Relaxed structures: Pm-3m YPd3(111) on R-3 CaSnF6(01-12)

2 cells of YPd3(111) on 2 of CaSnF6(01-12), with [10-1] along [01-1-1]; the film is strained by +3.5% and +2.0% in the plane and −2.1% along its normal. The learned potential PET-MAD placed the film on the substrate, for up to three pairs of terminations. DFT then relaxed up to 6 Å on each side of the interface, with the rest of the substrate held and the rest of the film rigid, and the same atoms of each slab alone.

The interface (10 Ca, 60 F, 30 Pd, 10 Sn and 10 Y atoms), relaxed in r2SCAN+rVV10:
120
Lattice="0 5.8886 0 -10.3526 0 0 0 0 43.2" pbc="T T F"
F -6.839 5.85 6.685
F -1.663 5.85 6.685
F -8.59 3.859 7.803
F -3.414 3.859 7.803
F -9.321 0.696 7.866
F -4.145 0.696 7.866
Sn -7.704 5.557 8.373
Sn -2.528 5.557 8.373
Ca -10.288 2.577 8.489
Ca -5.112 2.577 8.489
F -6.913 1.381 9.029
F -1.737 1.381 9.029
F -6.169 4.454 8.995
F -0.992 4.454 8.995
F -8.467 5.275 10.184
F -3.291 5.275 10.184
F -9.539 2.3 10.54
F -4.363 2.3 10.54
F -5.976 0.304 11.723
F -0.799 0.304 11.723
F -6.762 3.021 11.731
F -1.585 3.021 11.731
Sn -5.176 2.008 12.316
Sn 0 2.008 12.316
Ca -7.764 4.952 12.316
Ca -2.588 4.952 12.316
F -8.758 0.998 12.906
F -3.581 0.998 12.906
F -9.552 3.715 12.911
F -4.375 3.715 12.911
F -5.97 1.703 14.101
F -0.794 1.703 14.101
F -6.971 4.588 14.394
F -1.794 4.588 14.394
F -8.566 2.576 15.583
F -3.389 2.576 15.583
F -9.36 5.292 15.589
F -4.183 5.292 15.589
Ca -5.176 1.338 16.179
Ca 0 1.338 16.179
Sn -7.764 4.283 16.179
Sn -2.588 4.283 16.179
F -6.963 0.101 16.774
F -1.787 0.101 16.774
F -6.169 3.274 16.768
F -0.993 3.274 16.768
F -8.558 3.978 17.964
F -3.382 3.978 17.964
F -9.559 0.974 18.256
F -4.382 0.974 18.256
F -5.978 4.851 19.446
F -0.801 4.851 19.446
F -6.771 1.678 19.452
F -1.595 1.678 19.452
Sn -5.176 0.669 20.041
Sn 0 0.669 20.041
Ca -7.764 3.614 20.041
Ca -2.588 3.614 20.041
F -9.555 2.382 20.61
F -4.358 2.362 20.641
F -8.744 5.547 20.568
F -3.558 5.564 20.571
F -5.883 0.349 21.867
F -0.696 0.339 21.876
F -6.951 3.234 22.068
F -1.704 3.209 22.05
F -8.578 1.155 22.994
F -4.097 4.061 23.106
F -3.506 1.247 23.361
F -9.433 3.905 23.371
Sn -7.835 2.82 23.769
Sn -2.597 2.945 23.765
Ca -5.207 5.798 24.02
Ca -10.257 0.016 24.064
F -1.075 1.888 24.433
F -7.041 4.52 24.442
F -6.251 1.845 24.454
F -1.759 4.61 24.561
F -8.752 1.968 25.359
F -3.548 3.052 25.513
Y -2.595 4.258 27.239
Y -7.807 1.31 27.334
Pd -2.609 1.188 27.389
Pd -5.337 2.767 27.406
Pd -0.127 2.78 27.393
Pd -7.812 4.329 27.372
Pd -5.235 5.664 27.359
Pd -0.045 5.744 27.375
Pd -9.508 1.309 29.622
Y -4.356 1.291 29.618
Pd -6.952 2.775 29.625
Pd -1.784 2.777 29.606
Y -9.538 4.242 29.623
Pd -4.311 4.228 29.601
Pd -6.946 5.726 29.641
Pd -1.777 5.694 29.633
Pd -6.066 1.299 31.918
Y -0.889 1.299 31.918
Pd -8.654 2.771 31.918
Pd -3.477 2.771 31.918
Y -6.066 4.243 31.918
Pd -0.889 4.243 31.918
Pd -8.654 5.715 31.918
Pd -3.477 5.715 31.918
Y -7.79 1.3 34.218
Pd -2.624 1.301 34.214
Pd -5.189 2.757 34.215
Pd -0.014 2.787 34.215
Pd -7.801 4.246 34.214
Y -2.614 4.244 34.218
Pd -5.191 5.732 34.215
Pd -0.012 5.702 34.215
Pd -9.516 1.302 36.462
Y -4.32 1.302 36.506
Pd -6.909 2.779 36.458
Pd -1.733 2.768 36.457
Y -9.497 4.246 36.506
Pd -4.34 4.247 36.462
Pd -6.909 5.712 36.457
Pd -1.733 5.723 36.458

The strained slab of Pm-3m YPd3(111) alone (30 Pd and 10 Y atoms), relaxed in r2SCAN+rVV10:
40
Lattice="0 5.8886 0 -10.3526 0 0 0 0 22.4" pbc="T T F"
Y -7.787 1.306 6.62
Y -2.61 4.251 6.62
Pd -2.593 1.306 6.661
Pd -5.213 2.796 6.664
Pd -0.037 2.76 6.664
Pd -7.77 4.251 6.661
Pd -5.213 5.705 6.664
Pd -0.037 5.741 6.664
Pd -9.481 1.306 8.899
Y -4.33 1.306 8.9
Pd -6.925 2.766 8.899
Pd -1.749 2.789 8.9
Y -9.506 4.25 8.9
Pd -4.305 4.25 8.899
Pd -6.925 5.734 8.9
Pd -1.749 5.711 8.899
Pd -6.043 1.305 11.201
Y -0.867 1.305 11.201
Pd -8.631 2.777 11.201
Pd -3.455 2.777 11.201
Y -6.043 4.25 11.201
Pd -0.867 4.25 11.201
Pd -8.631 5.722 11.201
Pd -3.455 5.722 11.201
Y -7.768 1.306 13.501
Pd -2.602 1.308 13.497
Pd -10.345 2.794 13.498
Pd -5.166 2.764 13.498
Pd -7.778 4.252 13.497
Y -2.592 4.251 13.501
Pd -10.343 5.708 13.498
Pd -5.168 5.738 13.498
Pd -9.493 1.309 15.744
Pd -6.887 2.785 15.741
Pd -1.71 2.774 15.74
Pd -4.317 4.253 15.744
Pd -6.886 5.718 15.74
Pd -1.711 5.729 15.741
Y -4.298 1.308 15.789
Y -9.474 4.253 15.789
